Relaxed structures from a DFT study of the reaction N-BCl2* + NH3 → N-BCl(NH2)* + HCl (co-reactant's ligand exchange; following N-H* + BCl3 → N-BCl2* + HCl; the grafted B is bonded to one NH of the surface) on β-Si3N4(0001) with 6.0 NH2 and 6.0 NH per nm²

They can include metastable forms and reference structures, such as a clean host or a free molecule. Learned potentials proposed many of the starting structures, and made any amorphous part.

A slab (BClH46N70Si45), relaxed in r2SCAN+rVV10 with the first 60 atoms held:
163
Lattice="13.1581 0 0 -6.5791 11.3953 0 0 0 25" pbc="T T F"
H 10.907 0.976 6
H 6.859 1.361 6
H 1.971 1.461 6
H 4.328 4.775 6
H 0.28 5.159 6
H 8.55 5.26 6
H -2.251 8.573 6
H 6.859 8.958 6
H 1.971 9.058 6
H 4.546 1.866 6.36
H -0.657 2.727 6.36
H 9.268 3.005 6.359
H -2.033 5.664 6.36
H 5.922 6.525 6.36
H 2.69 6.803 6.359
H 4.546 9.463 6.36
H -0.657 10.323 6.36
H -3.89 10.602 6.359
N 8.772 0 7.197
Si 10.487 0.212 7.197
Si 7.731 1.378 7.197
Si 1.52 2.207 7.197
N -0.203 2.392 7.197
N 4.609 2.426 7.197
N 8.752 2.779 7.197
N 2.193 3.798 7.197
Si 3.908 4.011 7.197
Si 1.152 5.177 7.197
Si 8.099 6.006 7.197
N -1.97 6.225 7.197
N 6.376 6.19 7.197
N 2.173 6.577 7.197
N -4.386 7.597 7.197
Si -2.672 7.809 7.197
Si 7.731 8.975 7.197
Si 1.52 9.804 7.197
N -0.203 9.989 7.197
N 4.609 10.023 7.197
N -4.406 10.375 7.197
N 4.386 0 8.649
N 10.985 1.02 8.649
N 1.97 1.372 8.649
N 6.782 1.406 8.649
Si 5.059 1.591 8.649
Si -1.152 2.42 8.649
Si 9.251 3.586 8.649
N -2.193 3.798 8.649
N 4.406 4.818 8.649
N 0.203 5.205 8.649
N 8.549 5.171 8.649
Si -1.52 5.39 8.649
Si 5.427 6.218 8.649
Si 2.672 7.384 8.649
N 4.386 7.597 8.649
N -2.173 8.617 8.649
N 1.97 8.969 8.649
N 6.782 9.003 8.649
Si 5.059 9.188 8.649
Si -1.152 10.017 8.649
Si -3.908 11.183 8.649
N 8.772 -0.001 10.13
Si 10.493 0.201 10.104
Si 7.738 1.39 10.104
Si 1.504 2.209 10.102
N -0.22 2.392 10.096
N 4.618 2.412 10.096
N 8.76 2.793 10.095
N 2.193 3.799 10.13
Si 3.915 3.997 10.102
Si 1.159 5.189 10.102
Si 8.085 6.007 10.102
N -1.962 6.213 10.094
N 6.36 6.189 10.094
N 2.181 6.591 10.094
N 8.769 7.597 10.128
Si -2.669 7.796 10.1
Si 7.737 8.988 10.102
Si 1.508 9.804 10.102
N -0.218 9.989 10.096
N 4.616 10.01 10.096
N -4.4 10.39 10.095
Si -1.174 10.007 11.545
N 4.381 0.002 11.649
N 10.988 1.001 11.56
N 1.949 1.379 11.557
N 6.798 1.416 11.559
Si 5.08 1.588 11.559
Si -1.164 2.408 11.559
Si 9.246 3.605 11.556
N -2.193 3.8 11.647
N 4.413 4.798 11.556
N 0.217 5.225 11.558
N 8.534 5.18 11.556
Si -1.504 5.386 11.555
Si 5.418 6.203 11.556
Si 2.671 7.398 11.553
N 4.389 7.595 11.647
N -2.179 8.603 11.554
N 1.951 8.971 11.561
N 6.795 9.019 11.557
Si 5.075 9.183 11.555
Si -3.916 11.202 11.556
N -0.157 2.427 12.939
N 4.563 2.452 12.939
N 8.746 2.735 12.935
N 6.425 6.218 12.936
N -2.017 6.253 12.935
N 2.197 6.514 12.941
N -0.163 10.005 12.92
N 4.551 10.048 12.932
N -4.408 10.324 12.938
Si 10.473 0.231 13.027
Si 7.726 1.374 13.034
Si 1.537 2.212 13.021
Si 3.9 4.023 13.021
Si 1.145 5.161 13.022
Si 8.119 6.007 13.024
Si -2.683 7.823 13.017
Si 7.721 8.962 13.023
Si 1.529 9.817 13.015
N 8.764 -0.001 13.174
N 2.195 3.8 13.181
N -4.387 7.601 13.187
H 4.152 1.825 13.63
H 9.477 2.715 13.644
H -0.496 3.102 13.624
H -2.428 5.621 13.622
H 2.986 6.404 13.582
H 6.077 6.886 13.623
H -3.665 10.31 13.633
H 4.222 9.414 13.654
H -0.636 10.426 13.708
H 1.889 7.929 14.296
N 10.922 1.116 14.434
N 2.098 1.379 14.43
N 4.333 4.936 14.418
N 0.146 5.102 14.428
N 8.68 5.182 14.432
N -2.216 8.701 14.442
N 1.953 8.934 14.442
N 6.721 8.898 14.43
H 11.9 1.345 14.535
N 6.876 1.484 14.53
H -0.523 5.85 14.543
H 1.757 0.439 14.574
H 6.175 2.215 14.559
H 8.363 4.237 14.597
H 5.305 5.151 14.579
H 6.09 9.668 14.6
H -1.228 8.701 14.661
H 6.488 0.654 14.955
H 10.54 0.741 15.293
H 2.035 1.923 15.28
H 3.853 4.697 15.274
H 0.657 4.946 15.287
H 8.658 5.729 15.281
H -2.742 8.421 15.259
H 7.196 8.623 15.278
H 8.464 0.068 15.667
B 2.122 9.349 15.78
N 2.11 10.673 16.254
Cl 2.385 8.057 17.023
H 2.17 10.878 17.235

A slab (BClH46N70Si45), relaxed in r2SCAN+rVV10 with the first 60 atoms held:
163
Lattice="13.1581 0 0 -6.5791 11.3953 0 0 0 25" pbc="T T F"
H 10.907 0.976 6
H 6.859 1.361 6
H 1.971 1.461 6
H 4.328 4.775 6
H 0.28 5.159 6
H 8.55 5.26 6
H -2.251 8.573 6
H 6.859 8.958 6
H 1.971 9.058 6
H 4.546 1.866 6.36
H -0.657 2.727 6.36
H 9.268 3.005 6.359
H -2.033 5.664 6.36
H 5.922 6.525 6.36
H 2.69 6.803 6.359
H 4.546 9.463 6.36
H -0.657 10.323 6.36
H -3.89 10.602 6.359
N 8.772 0 7.197
Si 10.487 0.212 7.197
Si 7.731 1.378 7.197
Si 1.52 2.207 7.197
N -0.203 2.392 7.197
N 4.609 2.426 7.197
N 8.752 2.779 7.197
N 2.193 3.798 7.197
Si 3.908 4.011 7.197
Si 1.152 5.177 7.197
Si 8.099 6.006 7.197
N -1.97 6.225 7.197
N 6.376 6.19 7.197
N 2.173 6.577 7.197
N -4.386 7.597 7.197
Si -2.672 7.809 7.197
Si 7.731 8.975 7.197
Si 1.52 9.804 7.197
N -0.203 9.989 7.197
N 4.609 10.023 7.197
N -4.406 10.375 7.197
N 4.386 0 8.649
N 10.985 1.02 8.649
N 1.97 1.372 8.649
N 6.782 1.406 8.649
Si 5.059 1.591 8.649
Si -1.152 2.42 8.649
Si 9.251 3.586 8.649
N -2.193 3.798 8.649
N 4.406 4.818 8.649
N 0.203 5.205 8.649
N 8.549 5.171 8.649
Si -1.52 5.39 8.649
Si 5.427 6.218 8.649
Si 2.672 7.384 8.649
N 4.386 7.597 8.649
N -2.173 8.617 8.649
N 1.97 8.969 8.649
N 6.782 9.003 8.649
Si 5.059 9.188 8.649
Si -1.152 10.017 8.649
Si -3.908 11.183 8.649
Si 10.492 0.201 10.101
Si 7.737 1.386 10.103
Si 1.505 2.208 10.103
N -0.221 2.391 10.096
N 4.62 2.412 10.097
N 8.758 2.79 10.095
N 2.193 3.798 10.129
Si 3.915 3.997 10.103
Si 1.16 5.188 10.101
Si 8.085 6.01 10.1
N -1.962 6.212 10.095
N 6.36 6.191 10.095
N 2.179 6.593 10.094
N -4.385 7.599 10.128
Si -2.665 7.799 10.102
Si 7.739 8.988 10.102
Si 1.506 9.803 10.104
N -0.218 9.988 10.094
N 4.618 10.011 10.097
N -4.399 10.389 10.095
N 2.193 11.394 10.13
Si 9.244 3.607 11.547
N 4.385 0.002 11.649
N 10.983 1.005 11.555
N 1.951 1.375 11.556
N 6.799 1.411 11.559
Si 5.079 1.588 11.56
Si -1.164 2.407 11.559
N 4.412 4.798 11.556
N 0.213 5.212 11.553
N 8.538 5.183 11.553
Si -1.505 5.385 11.554
Si 5.415 6.203 11.556
Si 2.668 7.402 11.555
N -2.167 8.601 11.556
N 1.954 8.977 11.563
N 6.798 9.011 11.557
Si 5.08 9.182 11.554
Si -1.164 10.008 11.554
Si -3.912 11.199 11.556
N 10.962 3.798 11.655
N 4.388 7.597 11.652
N -0.155 2.424 12.94
N 4.578 2.457 12.943
N 8.724 2.736 12.924
N 6.424 6.214 12.936
N -2.017 6.253 12.935
N 2.18 6.504 12.924
N -0.155 10.025 12.929
N 4.579 10.063 12.932
N -4.407 10.323 12.938
Si 10.477 0.229 13.024
Si 7.715 1.36 13.031
Si 1.542 2.204 13.023
Si 3.902 4.025 13.026
Si 1.144 5.148 13.014
Si 8.117 6.011 13.015
Si -2.678 7.828 13.023
Si 7.724 8.961 13.024
Si 1.536 9.819 13.027
N 8.776 0.005 13.191
N 2.197 3.792 13.179
N -4.383 7.597 13.186
H 4.174 1.826 13.634
H -0.478 3.115 13.618
H -2.401 5.618 13.632
H 2.929 6.463 13.615
H 6.074 6.877 13.625
H -3.656 10.29 13.626
H -0.516 10.667 13.632
H 9.343 2.922 13.702
H 4.32 9.438 13.689
H 1.564 7.926 14.252
N 2.101 1.375 14.429
N 4.326 4.935 14.424
N 0.145 5.095 14.426
N 8.649 5.171 14.441
N -2.232 8.723 14.43
N 1.905 8.87 14.423
N 6.731 8.891 14.438
N 10.997 0.94 14.511
N 6.753 1.296 14.453
H 11.953 1.275 14.511
H -0.502 5.864 14.537
H 1.785 0.428 14.579
H 6.076 2.016 14.649
H 5.291 5.159 14.608
H -1.25 8.904 14.586
H 6.123 9.668 14.649
H 8.163 4.312 14.658
H 10.404 1.624 14.958
H 7.187 0.92 15.283
H 2.061 1.918 15.28
H 3.802 4.764 15.269
H 0.676 4.968 15.278
H 8.675 5.766 15.258
H -2.685 8.425 15.282
H 7.213 8.58 15.27
B 2.51 8.983 15.693
H 3.582 10.845 15.67
N 3.255 10.049 16.21
Cl 2.323 7.54 16.796
H 3.664 9.98 17.124

A slab (BClH46N70Si45), relaxed in r2SCAN+rVV10 with the first 60 atoms held:
163
Lattice="13.1581 0 0 -6.5791 11.3953 0 0 0 25" pbc="T T F"
H 10.907 0.976 6
H 6.859 1.361 6
H 1.971 1.461 6
H 4.328 4.775 6
H 0.28 5.159 6
H 8.55 5.26 6
H -2.251 8.573 6
H 6.859 8.958 6
H 1.971 9.058 6
H 4.546 1.866 6.36
H -0.657 2.727 6.36
H 9.268 3.005 6.359
H -2.033 5.664 6.36
H 5.922 6.525 6.36
H 2.69 6.803 6.359
H 4.546 9.463 6.36
H -0.657 10.323 6.36
H -3.89 10.602 6.359
N 8.772 0 7.197
Si 10.487 0.212 7.197
Si 7.731 1.378 7.197
Si 1.52 2.207 7.197
N -0.203 2.392 7.197
N 4.609 2.426 7.197
N 8.752 2.779 7.197
N 2.193 3.798 7.197
Si 3.908 4.011 7.197
Si 1.152 5.177 7.197
Si 8.099 6.006 7.197
N -1.97 6.225 7.197
N 6.376 6.19 7.197
N 2.173 6.577 7.197
N -4.386 7.597 7.197
Si -2.672 7.809 7.197
Si 7.731 8.975 7.197
Si 1.52 9.804 7.197
N -0.203 9.989 7.197
N 4.609 10.023 7.197
N -4.406 10.375 7.197
N 4.386 0 8.649
N 10.985 1.02 8.649
N 1.97 1.372 8.649
N 6.782 1.406 8.649
Si 5.059 1.591 8.649
Si -1.152 2.42 8.649
Si 9.251 3.586 8.649
N -2.193 3.798 8.649
N 4.406 4.818 8.649
N 0.203 5.205 8.649
N 8.549 5.171 8.649
Si -1.52 5.39 8.649
Si 5.427 6.218 8.649
Si 2.672 7.384 8.649
N 4.386 7.597 8.649
N -2.173 8.617 8.649
N 1.97 8.969 8.649
N 6.782 9.003 8.649
Si 5.059 9.188 8.649
Si -1.152 10.017 8.649
Si -3.908 11.183 8.649
N 8.772 -0.001 10.139
Si 10.493 0.201 10.104
Si 7.738 1.391 10.104
Si 1.505 2.208 10.102
N -0.22 2.392 10.094
N 4.618 2.413 10.095
N 8.761 2.791 10.096
N 2.193 3.799 10.131
Si 3.914 3.998 10.102
Si 1.158 5.189 10.102
Si 8.086 6.006 10.103
N -1.963 6.212 10.094
N 6.361 6.189 10.094
N 2.181 6.591 10.093
N -4.387 7.597 10.131
Si -2.666 7.798 10.102
Si 7.738 8.987 10.102
Si 1.505 9.803 10.104
N -0.219 9.989 10.094
N 4.616 10.01 10.096
N -4.4 10.39 10.095
N 4.383 0.003 11.644
N 10.993 1.001 11.563
N 1.948 1.377 11.557
N 6.797 1.422 11.559
Si 5.077 1.587 11.557
Si -1.163 2.412 11.556
Si 9.246 3.602 11.558
N -2.194 3.8 11.648
N 4.413 4.799 11.555
N 0.216 5.224 11.557
N 8.531 5.175 11.557
Si -1.505 5.388 11.556
Si 5.419 6.202 11.555
Si 2.672 7.398 11.552
N 4.389 7.594 11.644
N -2.17 8.601 11.556
N 1.947 8.969 11.563
N 6.795 9.018 11.557
Si 5.076 9.18 11.553
Si -1.169 10.008 11.552
Si -3.915 11.2 11.556
N -0.154 2.442 12.935
N 4.56 2.453 12.935
N 8.756 2.721 12.938
N 6.424 6.218 12.936
N -2.019 6.253 12.935
N 2.198 6.509 12.935
N -0.163 10.032 12.929
N 4.545 10.04 12.931
N -4.406 10.323 12.938
Si 10.481 0.226 13.027
Si 7.718 1.367 13.03
Si 1.539 2.212 13.02
Si 3.9 4.024 13.02
Si 1.145 5.16 13.019
Si 8.118 6.008 13.022
Si -2.681 7.827 13.022
Si 7.723 8.961 13.021
Si 1.525 9.815 13.018
N 8.771 0.001 13.208
N 2.195 3.8 13.181
N -4.386 7.599 13.185
H 4.147 1.82 13.62
H 9.496 2.697 13.639
H -0.48 3.139 13.606
H -2.424 5.621 13.625
H 2.983 6.408 13.582
H 6.077 6.887 13.622
H 4.208 9.401 13.646
H -3.651 10.283 13.622
H -0.518 10.691 13.619
H 1.825 7.904 14.269
N 10.97 1.109 14.429
N 6.707 1.311 14.421
N 2.096 1.379 14.426
H 11.942 1.394 14.425
N 4.333 4.936 14.418
N 0.147 5.106 14.426
N 8.677 5.177 14.429
N -2.236 8.726 14.428
N 1.948 8.902 14.429
N 6.721 8.897 14.429
H -0.511 5.863 14.547
H 1.784 0.428 14.562
H 6.03 2.045 14.565
H 8.353 4.233 14.581
H 5.307 5.146 14.58
H -1.254 8.906 14.579
H 6.092 9.669 14.593
H 10.748 0.647 15.301
H 7.074 0.95 15.287
H 2.035 1.913 15.282
H 3.852 4.695 15.272
H 0.66 4.943 15.283
H 8.647 5.719 15.28
H -2.682 8.416 15.28
H 7.206 8.638 15.276
H 2.273 11.37 15.574
B 2.154 9.28 15.769
N 2.306 10.603 16.227
Cl 2.25 7.977 17.019
H 2.434 10.838 17.193

A slab (BClH46N70Si45), relaxed in r2SCAN+rVV10 with the first 60 atoms held:
163
Lattice="13.1581 0 0 -6.5791 11.3953 0 0 0 25" pbc="T T F"
H 10.907 0.976 6
H 6.859 1.361 6
H 1.971 1.461 6
H 4.328 4.775 6
H 0.28 5.159 6
H 8.55 5.26 6
H -2.251 8.573 6
H 6.859 8.958 6
H 1.971 9.058 6
H 4.546 1.866 6.36
H -0.657 2.727 6.36
H 9.268 3.005 6.359
H -2.033 5.664 6.36
H 5.922 6.525 6.36
H 2.69 6.803 6.359
H 4.546 9.463 6.36
H -0.657 10.323 6.36
H -3.89 10.602 6.359
N 8.772 0 7.197
Si 10.487 0.212 7.197
Si 7.731 1.378 7.197
Si 1.52 2.207 7.197
N -0.203 2.392 7.197
N 4.609 2.426 7.197
N 8.752 2.779 7.197
N 2.193 3.798 7.197
Si 3.908 4.011 7.197
Si 1.152 5.177 7.197
Si 8.099 6.006 7.197
N -1.97 6.225 7.197
N 6.376 6.19 7.197
N 2.173 6.577 7.197
N -4.386 7.597 7.197
Si -2.672 7.809 7.197
Si 7.731 8.975 7.197
Si 1.52 9.804 7.197
N -0.203 9.989 7.197
N 4.609 10.023 7.197
N -4.406 10.375 7.197
N 4.386 0 8.649
N 10.985 1.02 8.649
N 1.97 1.372 8.649
N 6.782 1.406 8.649
Si 5.059 1.591 8.649
Si -1.152 2.42 8.649
Si 9.251 3.586 8.649
N -2.193 3.798 8.649
N 4.406 4.818 8.649
N 0.203 5.205 8.649
N 8.549 5.171 8.649
Si -1.52 5.39 8.649
Si 5.427 6.218 8.649
Si 2.672 7.384 8.649
N 4.386 7.597 8.649
N -2.173 8.617 8.649
N 1.97 8.969 8.649
N 6.782 9.003 8.649
Si 5.059 9.188 8.649
Si -1.152 10.017 8.649
Si -3.908 11.183 8.649
Si 10.492 0.201 10.101
Si 7.737 1.386 10.103
Si 1.505 2.208 10.103
N -0.221 2.391 10.097
N 4.619 2.413 10.096
N 8.759 2.79 10.095
N 2.193 3.798 10.129
Si 3.915 3.998 10.103
Si 1.159 5.188 10.102
Si 8.086 6.011 10.1
N -1.962 6.212 10.095
N 6.361 6.191 10.095
N 2.18 6.592 10.094
N -4.385 7.599 10.128
Si -2.664 7.798 10.102
Si 7.739 8.988 10.102
Si 1.506 9.803 10.103
N -0.219 9.988 10.094
N 4.618 10.01 10.097
N -4.399 10.39 10.095
N 2.193 11.393 10.128
Si 9.244 3.607 11.548
N 4.385 0.003 11.648
N 10.984 1.004 11.556
N 1.952 1.376 11.556
N 6.798 1.412 11.558
Si 5.079 1.588 11.559
Si -1.164 2.406 11.56
N 4.412 4.799 11.556
N 0.215 5.214 11.555
N 8.539 5.184 11.553
Si -1.504 5.385 11.556
Si 5.416 6.204 11.556
Si 2.67 7.4 11.554
N -2.168 8.601 11.556
N 1.952 8.975 11.562
N 6.798 9.013 11.558
Si 5.08 9.183 11.556
Si -1.165 10.009 11.553
Si -3.912 11.2 11.556
N 10.963 3.798 11.655
N 4.388 7.598 11.652
N -0.155 2.423 12.94
N 4.58 2.456 12.944
N 8.72 2.739 12.925
N 6.424 6.214 12.936
N -2.016 6.254 12.935
N 2.185 6.505 12.928
N -0.157 10.027 12.928
N 4.575 10.06 12.936
N -4.406 10.324 12.938
Si 10.475 0.228 13.024
Si 7.714 1.361 13.031
Si 1.541 2.205 13.023
Si 3.903 4.024 13.024
Si 1.145 5.15 13.016
Si 8.118 6.012 13.016
Si -2.677 7.829 13.023
Si 7.725 8.962 13.024
Si 1.535 9.82 13.022
N 8.774 0.006 13.181
N 2.198 3.793 13.18
N -4.382 7.598 13.186
H 4.177 1.825 13.635
H -0.482 3.106 13.623
H -2.392 5.619 13.637
H 2.947 6.444 13.604
H 6.078 6.882 13.624
H -3.654 10.29 13.626
H -0.517 10.669 13.631
H 9.325 2.939 13.709
H 4.273 9.431 13.673
H 1.656 7.919 14.251
N 2.101 1.376 14.43
N 4.326 4.937 14.424
N 0.148 5.099 14.428
N 8.648 5.172 14.442
N -2.231 8.723 14.43
N 1.929 8.885 14.42
N 6.732 8.891 14.437
N 10.993 0.934 14.514
H 11.964 1.223 14.526
N 6.76 1.29 14.458
H -0.489 5.875 14.549
H 1.787 0.429 14.58
H 5.296 5.153 14.595
H -1.249 8.899 14.588
H 6.114 9.665 14.635
H 6.085 2.008 14.669
H 8.152 4.32 14.665
H 10.433 1.67 14.921
H 7.195 0.894 15.278
H 2.06 1.919 15.281
H 3.831 4.714 15.274
H 0.678 4.957 15.279
H 8.681 5.77 15.258
H -2.686 8.426 15.282
H 7.221 8.601 15.273
H 3.314 10.996 15.715
B 2.28 9.135 15.765
N 2.858 10.297 16.293
Cl 1.955 7.787 16.947
H 3.131 10.328 17.26
